Relaxed structures from a DFT study of Ga on Si's site at the Si core of the basal 30° Shockley partial in SiC (P63mc)

They can include metastable forms and reference structures, such as a clean host or a free molecule. Learned potentials proposed many of the starting structures, and made any amorphous part.

The defect in the dipole's cell (C448GaSi447, charge +1), relaxed in r2SCAN:
896
Lattice="19.1785 -20.1684 -0.681 18.2296 20.1684 0.7312 0 0 12.3107" pbc="T T T"
C 20.722 -0.31 0.029
Si 11.869 0.265 0.049
Si 17.147 0.312 0.039
Si 20.819 -2.202 0.144
C 15.398 -0.33 0.092
C 17.27 -17.957 0.184
Si 20.836 -17.333 0.189
C 20.887 -15.443 0.244
C 20.897 -5.352 0.246
Si 19.105 -4.729 0.233
C 19.055 -2.832 0.165
C 24.431 -2.789 0.206
Si 15.492 -2.219 0.197
Si 26.226 -2.175 0.213
C 15.553 -15.433 0.28
Si 19.115 -14.809 0.255
C 19.14 -12.913 0.287
C 24.501 -12.928 0.311
Si 15.588 -12.285 0.323
Si 20.926 -12.291 0.289
C 15.592 -10.402 0.324
C 20.931 -10.399 0.301
Si 17.37 -9.771 0.301
Si 22.714 -9.765 0.322
C 17.361 -7.879 0.285
C 22.705 -7.862 0.317
Si 15.582 -7.26 0.3
Si 20.918 -7.245 0.285
C 15.562 -5.375 0.274
Si 13.782 -4.755 0.313
Si 24.476 -4.699 0.282
C 13.743 -2.862 0.278
Si 10.25 -2.317 0.338
C 13.806 -12.9 0.363
C 10.256 -10.39 0.429
C 26.288 -10.406 0.381
Si 12.037 -9.771 0.376
Si 28.071 -9.771 0.446
C 12.033 -7.892 0.357
Si 10.253 -7.283 0.418
Si 26.283 -7.221 0.388
C 10.249 -5.413 0.422
C 26.276 -5.312 0.357
C 28.066 -7.858 0.47
Si 8.479 -4.783 0.496
Si 29.899 -4.693 0.541
C 8.487 -2.906 0.535
C 31.675 -5.357 0.588
Si 4.998 -2.221 0.648
Si 8.667 0.248 0.591
C 3.22 -2.845 0.661
C 29.989 -2.825 0.675
Si 31.749 -2.207 0.691
C 5.073 -0.328 0.746
C 31.849 -0.295 0.822
Si 3.324 0.312 0.773
Si 35.42 0.32 0.827
Si 30.13 0.39 0.866
C 3.424 2.202 0.869
Si 7.05 2.786 0.935
C 8.847 2.114 0.988
C 30.215 2.263 1.023
Si 33.745 2.848 0.952
C 7.09 4.684 0.993
Si 5.303 5.336 0.961
Si 7.112 7.858 1.038
Si 28.501 2.951 1.149
Si 10.698 5.295 1.121
Si 32.024 5.383 1.066
C 10.69 7.21 1.122
C 28.478 4.802 1.17
C 26.708 7.296 1.238
Si 12.472 7.852 1.204
Si 28.486 7.91 1.175
C 12.465 9.752 1.213
Si 24.925 10.403 1.23
C 24.929 12.281 1.224
Si 12.473 12.92 1.241
C 24.996 2.27 1.337
C 12.498 4.683 1.259
C 23.181 4.757 1.332
Si 16.076 5.35 1.331
Si 26.705 5.425 1.251
C 16.053 7.245 1.285
C 21.384 7.266 1.314
Si 17.827 7.877 1.306
Si 23.151 7.901 1.289
C 17.818 9.765 1.293
C 23.149 9.778 1.268
Si 14.248 10.388 1.259
Si 19.595 10.401 1.293
C 14.254 12.288 1.278
C 19.604 12.293 1.299
Si 17.827 12.915 1.306
Si 23.158 12.91 1.27
C 17.853 14.804 1.335
C 23.174 14.792 1.299
Si 16.081 15.436 1.331
Si 21.41 15.431 1.334
C 14.342 2.189 1.427
C 19.708 2.216 1.439
Si 12.524 2.785 1.356
Si 17.916 2.838 1.434
Si 23.21 2.876 1.389
C 17.867 4.726 1.364
Si 21.399 5.378 1.35
C 16.132 17.333 1.391
Si 17.922 17.962 1.409
Si 19.808 0.321 1.548
Si 25.096 0.392 1.484
C 18 19.858 1.488
C 18.064 -0.321 1.583
C 23.379 -0.292 1.556
Si 14.453 0.298 1.605
C 19.93 -17.96 1.714
Si 18.169 -17.328 1.731
C 16.395 -2.846 1.736
C 21.731 -2.819 1.706
Si 18.15 -2.211 1.692
Si 23.501 -2.188 1.705
C 12.664 -0.352 1.697
C 18.215 -15.439 1.788
Si 16.45 -14.802 1.819
Si 21.793 -14.816 1.793
C 21.818 -12.917 1.825
Si 18.254 -12.289 1.832
Si 23.607 -12.296 1.848
C 18.259 -10.401 1.838
Si 20.039 -9.768 1.837
C 14.694 -7.88 1.847
C 20.03 -7.872 1.825
Si 18.247 -7.253 1.817
C 18.225 -5.364 1.783
C 23.58 -5.336 1.821
Si 16.441 -4.739 1.795
Si 21.781 -4.72 1.78
C 27.195 -2.743 1.826
Si 12.828 -2.233 1.809
C 16.471 -12.911 1.852
Si 12.925 -12.272 1.913
C 12.926 -10.397 1.906
C 23.609 -10.399 1.867
Si 14.703 -9.769 1.866
Si 25.393 -9.766 1.911
C 25.386 -7.854 1.918
Si 12.913 -7.264 1.884
Si 23.597 -7.236 1.86
C 12.894 -5.379 1.868
Si 11.113 -4.757 1.944
Si 27.187 -4.68 1.901
Si 9.364 -9.771 1.976
C 9.362 -7.898 1.963
Si 7.589 -7.274 2.023
Si 28.964 -7.231 2.027
C 7.598 -5.4 2.045
C 28.971 -5.328 2.043
C 11.067 -2.832 1.951
Si 5.838 -4.749 2.104
Si 32.583 -4.723 2.148
Si 7.665 -2.259 2.116
Si 29.038 -2.194 2.118
C 5.876 -2.856 2.161
C 32.647 -2.822 2.223
Si 2.348 -2.209 2.211
C 7.826 -0.368 2.194
Si 34.437 -2.205 2.259
C 2.418 -0.314 2.289
Si 0.666 0.318 2.309
Si 6.025 0.287 2.275
C 29.159 -0.27 2.359
C 34.511 -0.305 2.352
Si 32.756 0.333 2.378
C 6.125 2.174 2.442
Si 4.344 2.819 2.425
C 32.845 2.222 2.487
C 4.394 4.712 2.484
Si 9.781 2.726 2.619
Si 31.108 2.88 2.56
C 9.792 4.644 2.624
C 31.127 4.759 2.612
Si 8.001 5.307 2.557
C 8.008 7.219 2.582
Si 9.793 7.847 2.65
C 27.593 2.337 2.714
Si 29.372 5.42 2.694
C 29.374 7.292 2.703
C 9.787 9.753 2.676
Si 11.569 10.39 2.742
Si 27.61 0.538 2.758
C 25.824 4.794 2.812
Si 13.395 5.329 2.8
C 13.376 7.23 2.759
C 24.043 7.284 2.827
Si 15.154 7.866 2.811
Si 25.815 7.909 2.782
C 15.144 9.758 2.806
C 20.486 9.771 2.831
C 25.815 9.778 2.761
Si 16.925 10.394 2.828
Si 22.26 10.405 2.812
C 11.569 12.298 2.766
C 16.932 12.291 2.84
C 22.268 12.291 2.812
Si 15.152 12.914 2.826
Si 20.495 12.916 2.838
C 11.608 2.135 2.898
C 22.356 2.232 2.946
Si 25.821 2.934 2.854
C 15.192 4.713 2.87
C 20.527 4.737 2.902
Si 18.743 5.363 2.896
Si 24.046 5.405 2.856
C 18.721 7.255 2.853
Si 20.491 7.888 2.85
C 15.179 14.807 2.856
C 20.517 14.802 2.867
Si 18.749 15.435 2.883
C 18.795 17.33 2.939
C 17.04 2.206 2.983
Si 15.239 2.824 2.955
Si 20.571 2.85 2.964
C 15.406 -0.334 3.136
C 20.706 -0.312 3.104
C 26.039 -0.267 3.08
Si 17.151 0.311 3.096
Si 22.447 0.339 3.068
C 19.05 -2.834 3.245
Si 20.812 -2.202 3.223
C 17.269 -17.956 3.26
Si 20.837 -17.333 3.265
C 20.888 -15.443 3.321
Si 19.116 -14.809 3.332
C 15.563 -5.376 3.348
C 20.894 -5.354 3.324
Si 19.103 -4.73 3.311
C 13.743 -2.867 3.334
C 24.442 -2.795 3.276
Si 15.491 -2.222 3.262
Si 26.23 -2.17 3.307
Si 11.793 0.255 3.298
C 15.553 -15.432 3.357
C 13.806 -12.899 3.44
C 19.141 -12.914 3.365
C 24.499 -12.926 3.389
Si 15.588 -12.284 3.398
Si 20.926 -12.291 3.366
C 15.592 -10.402 3.399
C 20.931 -10.399 3.378
Si 17.37 -9.771 3.378
Si 22.714 -9.767 3.399
C 12.033 -7.891 3.434
C 17.362 -7.879 3.361
C 22.704 -7.865 3.394
Si 15.583 -7.26 3.377
Si 20.917 -7.247 3.362
C 26.278 -5.308 3.435
Si 13.783 -4.757 3.385
Si 24.474 -4.704 3.36
C 10.256 -10.389 3.506
C 26.287 -10.408 3.459
Si 12.037 -9.771 3.452
Si 28.07 -9.774 3.525
C 28.065 -7.861 3.549
Si 10.253 -7.284 3.486
Si 26.283 -7.223 3.467
C 10.248 -5.415 3.492
Si 8.476 -4.789 3.584
Si 29.887 -4.7 3.611
C 8.475 -2.917 3.645
Si 10.229 -2.316 3.598
C 31.668 -5.345 3.664
C 3.221 -2.844 3.733
C 29.921 -2.786 3.683
Si 5 -2.221 3.717
Si 31.743 -2.197 3.756
C 5.082 -0.327 3.789
Si 3.329 0.311 3.829
Si 8.594 0.262 3.84
C 31.832 -0.292 3.898
Si 35.42 0.322 3.902
C 3.427 2.201 3.943
Si 30.101 0.377 3.989
Si 7.036 2.802 4.021
Si 33.745 2.849 4.029
Si 5.3 5.341 4.039
C 8.812 2.138 4.085
C 30.199 2.255 4.097
C 7.082 4.694 4.073
Si 32.024 5.384 4.144
Si 7.111 7.856 4.115
C 10.219 -0.506 4.161
C 28.48 4.805 4.244
Si 10.7 5.295 4.195
C 10.691 7.21 4.198
Si 28.48 2.949 4.251
C 12.504 4.687 4.33
Si 26.706 5.425 4.331
C 26.708 7.297 4.315
Si 12.473 7.851 4.282
Si 28.486 7.911 4.252
C 12.465 9.752 4.291
C 23.149 9.778 4.346
Si 14.247 10.39 4.337
Si 24.925 10.404 4.307
C 24.929 12.283 4.301
Si 12.47 12.923 4.319
Si 23.158 12.911 4.345
C 24.987 2.259 4.415
Si 12.537 2.796 4.428
C 17.865 4.725 4.442
C 23.18 4.756 4.411
Si 16.075 5.348 4.409
Si 21.399 5.378 4.428
C 16.052 7.244 4.362
C 21.383 7.266 4.391
Si 17.826 7.877 4.384
Si 23.151 7.902 4.367
C 17.818 9.765 4.37
Si 19.595 10.4 4.371
C 14.251 12.292 4.355
C 19.604 12.293 4.377
Si 17.827 12.915 4.384
C 17.853 14.804 4.413
C 23.175 14.793 4.372
Si 16.082 15.437 4.409
Si 21.41 15.432 4.409
C 14.359 2.191 4.499
C 19.705 2.215 4.519
Si 17.913 2.836 4.513
Si 23.21 2.873 4.466
C 16.138 17.334 4.469
Si 17.926 17.962 4.488
C 23.348 -0.295 4.616
Si 19.797 0.32 4.627
Si 25.071 0.37 4.567
C 17.999 19.859 4.566
C 18.045 -0.321 4.663
Si 14.539 0.297 4.667
C 19.933 -17.96 4.79
Si 18.171 -17.329 4.808
C 16.382 -2.843 4.814
C 21.729 -2.824 4.779
Si 18.141 -2.21 4.77
Si 23.497 -2.187 4.778
C 12.849 -0.367 4.754
C 18.216 -15.439 4.865
Si 16.45 -14.802 4.896
Si 21.79 -14.812 4.871
C 16.47 -12.91 4.929
C 21.816 -12.915 4.903
Si 18.253 -12.289 4.909
Si 23.606 -12.297 4.926
C 18.259 -10.401 4.916
C 23.608 -10.399 4.945
Si 14.708 -9.774 4.944
Si 20.038 -9.769 4.915
C 14.705 -7.892 4.925
C 20.028 -7.873 4.902
Si 18.245 -7.253 4.895
Si 23.596 -7.238 4.937
C 12.928 -5.418 4.946
C 18.221 -5.364 4.861
C 23.578 -5.34 4.896
Si 16.435 -4.738 4.873
Si 21.78 -4.722 4.856
C 27.189 -2.74 4.908
Si 12.874 -2.261 4.883
Si 12.926 -12.268 4.989
C 12.928 -10.394 4.984
Si 25.393 -9.766 4.989
C 9.365 -7.89 5.041
C 25.385 -7.854 4.995
Si 12.93 -7.284 4.962
Si 11.154 -4.836 5.019
Si 27.185 -4.675 4.983
C 11.168 -3.008 5.021
Si 9.365 -9.767 5.054
Si 7.588 -7.275 5.102
Si 28.964 -7.232 5.104
C 7.59 -5.405 5.125
C 28.971 -5.323 5.118
Si 5.828 -4.755 5.182
Si 32.581 -4.724 5.226
C 5.844 -2.869 5.241
Si 7.602 -2.251 5.198
Si 29.018 -2.16 5.209
C 32.634 -2.824 5.286
Si 2.357 -2.209 5.288
Si 34.434 -2.204 5.33
C 7.615 -0.358 5.294
C 2.437 -0.314 5.364
C 34.515 -0.306 5.422
Si 0.675 0.317 5.385
Si 5.929 0.303 5.366
C 29.143 -0.255 5.48
Si 32.766 0.333 5.453
C 6.101 2.188 5.522
Si 4.333 2.831 5.506
C 32.845 2.222 5.56
Si 31.103 2.874 5.636
C 4.388 4.719 5.562
Si 8.003 5.308 5.634
Si 9.8 2.739 5.687
C 9.797 4.651 5.701
C 31.126 4.757 5.686
C 8.008 7.219 5.66
Si 9.794 7.846 5.728
C 27.585 2.375 5.786
Si 29.375 5.427 5.767
C 13.375 7.227 5.838
C 29.376 7.298 5.778
C 9.787 9.751 5.753
C 25.816 9.781 5.838
Si 11.569 10.39 5.819
C 11.569 12.299 5.844
C 10.245 -0.515 5.9
Si 25.83 2.937 5.92
C 25.819 4.8 5.888
Si 13.393 5.325 5.881
Si 24.046 5.407 5.933
C 18.722 7.255 5.93
C 24.041 7.287 5.904
Si 15.153 7.865 5.889
Si 20.492 7.887 5.928
Si 25.815 7.911 5.86
C 15.143 9.758 5.882
C 20.486 9.771 5.909
Si 16.924 10.394 5.906
Si 22.261 10.406 5.889
C 16.931 12.291 5.917
C 22.269 12.293 5.889
Si 15.152 12.915 5.904
Si 20.496 12.916 5.916
C 15.178 14.808 5.932
C 20.519 14.803 5.945
C 11.639 2.153 5.957
C 22.358 2.229 6.026
Si 15.236 2.823 6.036
Si 20.574 2.849 6.043
C 15.191 4.712 5.951
C 20.528 4.736 5.979
Si 18.744 5.362 5.973
Si 18.752 15.436 5.96
C 18.802 17.331 6.016
C 25.945 -0.288 6.088
Si 22.447 0.335 6.142
Si 27.581 0.555 6.143
C 17.038 2.206 6.065
C 15.399 -0.33 6.248
C 20.705 -0.314 6.182
Si 11.869 0.265 6.204
Si 17.148 0.311 6.195
C 17.27 -17.957 6.336
Si 20.835 -17.333 6.345
C 19.048 -2.835 6.319
Si 20.81 -2.204 6.297
C 15.553 -15.432 6.433
C 20.886 -15.443 6.4
Si 19.115 -14.809 6.41
C 19.14 -12.914 6.443
Si 20.926 -12.291 6.444
C 17.362 -7.878 6.441
Si 20.917 -7.248 6.44
C 15.562 -5.375 6.429
C 20.893 -5.356 6.4
Si 19.102 -4.731 6.388
Si 24.469 -4.706 6.436
C 13.743 -2.862 6.434
C 24.427 -2.804 6.35
Si 15.491 -2.219 6.353
Si 26.206 -2.156 6.373
C 13.806 -12.898 6.517
C 24.501 -12.929 6.466
Si 15.588 -12.284 6.477
C 15.592 -10.402 6.479
C 20.931 -10.399 6.456
C 26.287 -10.409 6.536
Si 12.037 -9.77 6.531
Si 17.37 -9.771 6.457
Si 22.713 -9.767 6.477
C 12.033 -7.891 6.512
C 22.703 -7.865 6.472
Si 15.583 -7.259 6.455
Si 26.283 -7.222 6.544
C 26.276 -5.307 6.512
Si 13.782 -4.755 6.469
Si 10.25 -2.317 6.493
C 10.257 -10.389 6.584
Si 28.07 -9.774 6.601
C 28.064 -7.862 6.624
Si 10.253 -7.283 6.574
C 10.249 -5.413 6.578
C 31.672 -5.349 6.742
Si 8.479 -4.783 6.651
Si 29.892 -4.703 6.686
C 8.487 -2.906 6.69
C 29.933 -2.798 6.727
Si 8.667 0.248 6.746
C 3.22 -2.845 6.817
Si 4.998 -2.221 6.803
Si 31.754 -2.199 6.831
C 5.072 -0.328 6.901
Si 3.324 0.312 6.928
C 31.875 -0.297 6.971
Si 35.42 0.321 6.979
Si 30.147 0.35 7.049
C 3.424 2.202 7.024
C 8.848 2.114 7.144
Si 7.05 2.786 7.091
Si 33.745 2.848 7.106
C 7.09 4.683 7.149
Si 5.303 5.336 7.116
C 30.203 2.249 7.17
Si 32.024 5.385 7.219
Si 7.112 7.856 7.193
Si 28.486 2.979 7.302
C 28.49 4.83 7.321
Si 10.698 5.295 7.276
C 10.691 7.21 7.277
Si 28.487 7.911 7.33
C 12.499 4.683 7.415
Si 26.71 5.428 7.403
C 16.053 7.245 7.439
C 26.708 7.3 7.392
Si 12.473 7.851 7.36
Si 23.151 7.901 7.445
C 12.465 9.752 7.368
C 17.818 9.765 7.448
C 23.149 9.778 7.424
Si 14.248 10.389 7.415
Si 19.595 10.4 7.449
Si 24.925 10.403 7.386
C 14.253 12.291 7.433
C 24.929 12.282 7.38
Si 12.471 12.921 7.398
Si 23.158 12.911 7.425
C 24.999 2.253 7.49
Si 12.524 2.785 7.511
Si 23.219 2.869 7.543
C 17.867 4.725 7.52
C 23.182 4.754 7.488
Si 16.076 5.35 7.486
Si 21.401 5.376 7.506
C 21.384 7.265 7.469
Si 17.827 7.877 7.462
C 19.604 12.293 7.454
Si 17.827 12.915 7.461
C 17.854 14.805 7.489
C 23.174 14.792 7.455
Si 16.083 15.437 7.486
Si 21.41 15.432 7.489
C 16.137 17.334 7.541
Si 25.07 0.356 7.629
C 14.343 2.189 7.582
C 19.709 2.215 7.597
Si 17.917 2.837 7.591
Si 17.925 17.962 7.562
C 18 19.859 7.64
C 18.064 -0.322 7.742
C 23.346 -0.3 7.707
Si 19.809 0.32 7.707
Si 18.15 -2.211 7.848
Si 14.454 0.298 7.761
C 19.93 -17.96 7.869
Si 18.168 -17.329 7.886
C 18.215 -15.44 7.943
Si 21.793 -14.816 7.948
C 18.225 -5.365 7.939
Si 21.778 -4.723 7.933
C 16.394 -2.846 7.892
C 21.722 -2.825 7.855
Si 23.489 -2.192 7.853
C 12.665 -0.352 7.852
Si 16.449 -14.803 7.974
C 16.47 -12.912 8.007
C 21.818 -12.918 7.981
Si 18.253 -12.289 7.987
Si 23.606 -12.297 8.003
C 18.259 -10.401 7.994
C 23.608 -10.4 8.022
Si 14.704 -9.768 8.022
Si 20.039 -9.769 7.993
C 14.694 -7.879 8.003
C 20.03 -7.872 7.981
Si 12.913 -7.264 8.04
Si 18.247 -7.253 7.973
Si 23.596 -7.238 8.015
C 12.894 -5.379 8.024
C 23.576 -5.341 7.974
Si 16.441 -4.739 7.951
C 27.201 -2.725 7.975
Si 12.829 -2.234 7.965
Si 12.926 -12.269 8.068
C 12.928 -10.395 8.062
Si 9.364 -9.772 8.132
Si 25.393 -9.767 8.065
C 9.362 -7.898 8.118
C 25.384 -7.857 8.07
Si 11.114 -4.757 8.1
Si 27.19 -4.669 8.057
C 11.068 -2.832 8.107
Si 7.589 -7.274 8.178
Si 28.964 -7.232 8.18
C 7.598 -5.4 8.2
C 28.971 -5.331 8.189
Si 5.838 -4.749 8.259
Si 32.585 -4.726 8.306
C 5.876 -2.856 8.317
Si 7.665 -2.259 8.272
Si 29.065 -2.181 8.282
C 7.826 -0.367 8.35
C 32.651 -2.826 8.36
Si 2.348 -2.209 8.366
Si 34.439 -2.205 8.406
C 2.417 -0.314 8.443
Si 6.025 0.287 8.43
C 34.524 -0.307 8.505
Si 0.665 0.318 8.464
Si 32.772 0.328 8.538
Si 27.646 0.544 8.525
C 29.28 -0.294 8.586
C 6.125 2.174 8.597
C 32.85 2.221 8.637
Si 4.344 2.819 8.581
C 4.394 4.712 8.639
Si 31.109 2.878 8.704
Si 8.001 5.307 8.712
C 8.008 7.219 8.737
Si 9.781 2.726 8.774
C 9.792 4.644 8.78
C 31.129 4.761 8.761
Si 29.377 5.429 8.847
Si 9.793 7.847 8.806
C 9.787 9.752 8.831
C 27.624 2.369 8.867
C 13.376 7.23 8.915
C 29.377 7.3 8.861
Si 25.816 7.909 8.937
C 25.815 9.779 8.917
Si 11.569 10.389 8.897
C 11.569 12.297 8.921
Si 25.854 2.928 8.99
C 15.192 4.713 9.026
C 25.829 4.794 8.962
Si 13.395 5.328 8.956
Si 24.052 5.403 9.008
C 18.722 7.255 9.008
C 24.043 7.284 8.982
Si 15.154 7.865 8.966
Si 20.492 7.887 9.005
C 15.145 9.757 8.96
C 20.486 9.771 8.987
Si 16.925 10.394 8.983
Si 22.261 10.405 8.967
C 16.933 12.29 8.995
C 22.268 12.291 8.967
Si 15.154 12.913 8.982
Si 20.495 12.916 8.993
C 15.181 14.805 9.009
C 20.517 14.802 9.022
Si 18.749 15.436 9.038
C 11.608 2.135 9.053
C 17.04 2.205 9.139
C 22.362 2.229 9.103
Si 15.239 2.824 9.11
Si 20.575 2.849 9.12
C 20.529 4.736 9.057
Si 18.744 5.362 9.051
C 18.794 17.33 9.094
C 26.067 -0.251 9.194
Si 22.457 0.337 9.227
C 15.407 -0.334 9.293
C 20.713 -0.312 9.27
Si 17.152 0.311 9.254
C 17.27 -17.958 9.416
Si 20.836 -17.334 9.421
C 19.052 -2.833 9.401
C 24.426 -2.792 9.412
Si 15.492 -2.222 9.418
Si 20.815 -2.203 9.378
Si 26.216 -2.154 9.449
C 15.553 -15.433 9.512
C 20.887 -15.443 9.477
Si 19.115 -14.809 9.487
C 19.14 -12.914 9.52
C 24.499 -12.926 9.544
Si 20.926 -12.291 9.521
C 20.931 -10.399 9.534
Si 17.37 -9.771 9.534
C 17.362 -7.879 9.517
Si 15.583 -7.26 9.532
Si 20.918 -7.246 9.519
C 15.563 -5.375 9.504
C 20.895 -5.354 9.481
Si 13.783 -4.757 9.541
Si 19.104 -4.73 9.467
Si 24.475 -4.699 9.508
C 13.744 -2.867 9.49
Si 11.793 0.255 9.453
C 13.806 -12.9 9.596
Si 15.588 -12.285 9.554
C 15.592 -10.402 9.554
C 26.287 -10.407 9.614
Si 12.037 -9.771 9.608
Si 22.714 -9.766 9.555
C 12.033 -7.892 9.59
C 22.704 -7.864 9.551
Si 10.253 -7.284 9.642
Si 26.283 -7.222 9.617
C 10.248 -5.415 9.648
C 26.274 -5.317 9.579
C 10.257 -10.389 9.663
Si 28.071 -9.771 9.68
C 28.066 -7.859 9.703
Si 8.476 -4.789 9.74
C 29.988 -2.851 9.738
C 31.681 -5.365 9.819
Si 29.904 -4.71 9.754
C 8.475 -2.917 9.801
Si 10.229 -2.316 9.754
C 3.22 -2.844 9.888
Si 4.999 -2.221 9.872
Si 31.746 -2.208 9.9
C 5.081 -0.327 9.944
Si 3.328 0.311 9.985
Si 8.594 0.262 9.996
C 31.876 -0.3 10.063
Si 35.421 0.319 10.061
Si 30.149 0.368 10.115
C 3.426 2.201 10.099
C 8.812 2.138 10.24
C 30.226 2.259 10.243
Si 7.036 2.802 10.176
Si 33.745 2.847 10.184
C 7.082 4.694 10.228
Si 5.3 5.341 10.195
C 10.219 -0.506 10.316
Si 32.024 5.383 10.296
Si 7.112 7.857 10.271
Si 28.508 2.951 10.366
C 28.487 4.809 10.403
Si 10.7 5.295 10.351
C 10.691 7.21 10.353
Si 12.473 7.851 10.437
Si 28.487 7.91 10.409
C 12.465 9.751 10.446
C 12.504 4.687 10.486
Si 26.711 5.424 10.479
C 16.053 7.244 10.518
C 21.384 7.266 10.547
C 26.709 7.296 10.47
Si 17.827 7.876 10.539
Si 23.152 7.901 10.521
C 17.818 9.765 10.525
C 23.15 9.778 10.501
Si 14.25 10.387 10.492
Si 19.595 10.4 10.526
Si 24.925 10.403 10.463
C 14.256 12.285 10.51
C 19.604 12.292 10.532
C 24.929 12.282 10.456
Si 12.476 12.916 10.475
Si 17.827 12.915 10.539
Si 23.158 12.911 10.501
C 23.174 14.793 10.528
C 25.004 2.271 10.564
Si 12.537 2.796 10.583
Si 23.219 2.874 10.617
C 17.866 4.724 10.597
C 23.183 4.756 10.564
Si 16.075 5.348 10.564
Si 21.401 5.377 10.582
C 17.853 14.804 10.568
Si 16.081 15.436 10.565
Si 21.41 15.432 10.565
C 16.133 17.333 10.623
Si 17.922 17.962 10.644
Si 25.121 0.392 10.682
C 14.359 2.191 10.654
C 19.707 2.215 10.674
Si 17.914 2.836 10.669
C 18 19.858 10.723
C 18.049 -0.32 10.822
C 23.395 -0.292 10.787
Si 14.538 0.298 10.823
Si 19.803 0.32 10.786
C 19.933 -17.961 10.947
C 21.737 -2.818 10.935
Si 18.144 -2.21 10.926
Si 23.511 -2.189 10.931
C 12.849 -0.367 10.909
Si 18.17 -17.33 10.964
C 18.216 -15.44 11.021
Si 21.79 -14.812 11.027
C 18.222 -5.363 11.017
Si 16.436 -4.737 11.029
Si 21.784 -4.719 11.011
C 16.385 -2.842 10.971
C 27.083 -2.77 11.028
Si 12.874 -2.26 11.039
Si 16.45 -14.803 11.052
C 16.47 -12.911 11.085
C 21.816 -12.915 11.059
Si 12.926 -12.271 11.146
Si 18.253 -12.289 11.065
Si 23.606 -12.296 11.082
C 12.927 -10.396 11.139
C 18.259 -10.401 11.072
C 23.609 -10.399 11.101
Si 14.708 -9.775 11.099
Si 20.039 -9.769 11.07
Si 25.393 -9.765 11.144
C 14.705 -7.893 11.08
C 20.029 -7.872 11.059
C 25.386 -7.853 11.149
Si 12.93 -7.284 11.117
Si 18.246 -7.252 11.051
Si 23.599 -7.234 11.092
C 12.928 -5.418 11.101
C 23.583 -5.334 11.052
Si 27.171 -4.665 11.125
Si 9.365 -9.767 11.21
C 9.365 -7.89 11.197
Si 11.154 -4.836 11.174
C 11.168 -3.008 11.176
Si 7.588 -7.275 11.257
Si 28.965 -7.219 11.26
C 7.59 -5.405 11.281
C 28.971 -5.312 11.272
Si 5.828 -4.755 11.338
Ga 29.015 -2.182 11.345
Si 32.581 -4.729 11.382
C 5.843 -2.869 11.396
C 32.631 -2.829 11.446
Si 7.602 -2.251 11.353
Si 2.355 -2.209 11.444
C 7.614 -0.358 11.45
Si 34.428 -2.207 11.488
C 2.436 -0.314 11.52
Si 0.674 0.316 11.542
Si 5.928 0.303 11.521
C 34.522 -0.308 11.588
C 29.203 -0.172 11.616
Si 32.772 0.326 11.612
C 6.1 2.188 11.677
C 32.851 2.22 11.719
Si 4.333 2.831 11.661
C 4.388 4.719 11.717
Si 9.8 2.739 11.842
Si 31.114 2.878 11.781
C 31.129 4.758 11.843
Si 8.003 5.308 11.789
C 8.008 7.22 11.815
Si 27.63 0.562 11.916
C 27.591 2.36 11.938
C 9.797 4.651 11.856
Si 29.375 5.421 11.923
C 29.375 7.293 11.939
Si 9.793 7.846 11.883
C 9.787 9.752 11.909
C 25.823 4.801 12.042
Si 13.393 5.325 12.037
C 13.375 7.227 11.994
Si 15.153 7.864 12.044
Si 25.816 7.909 12.014
C 15.144 9.756 12.038
C 25.816 9.78 11.994
Si 11.569 10.391 11.975
Si 22.261 10.406 12.044
C 11.568 12.298 11.999
C 22.269 12.293 12.044
C 10.245 -0.515 12.055
C 11.639 2.154 12.113
Si 25.826 2.945 12.075
C 15.191 4.712 12.107
C 20.53 4.736 12.134
Si 18.744 5.362 12.128
Si 24.046 5.408 12.087
C 18.722 7.255 12.086
C 24.042 7.286 12.059
Si 20.492 7.888 12.083
C 20.486 9.771 12.064
Si 16.925 10.394 12.061
C 16.933 12.29 12.073
Si 15.153 12.913 12.059
Si 20.495 12.916 12.071
C 15.18 14.806 12.088
C 20.518 14.803 12.1
Si 18.75 15.436 12.116
C 17.037 2.206 12.22
C 22.364 2.231 12.178
Si 15.235 2.823 12.191
Si 20.575 2.849 12.197
C 18.798 17.331 12.172
C 26.07 -0.256 12.317
Si 22.468 0.339 12.299
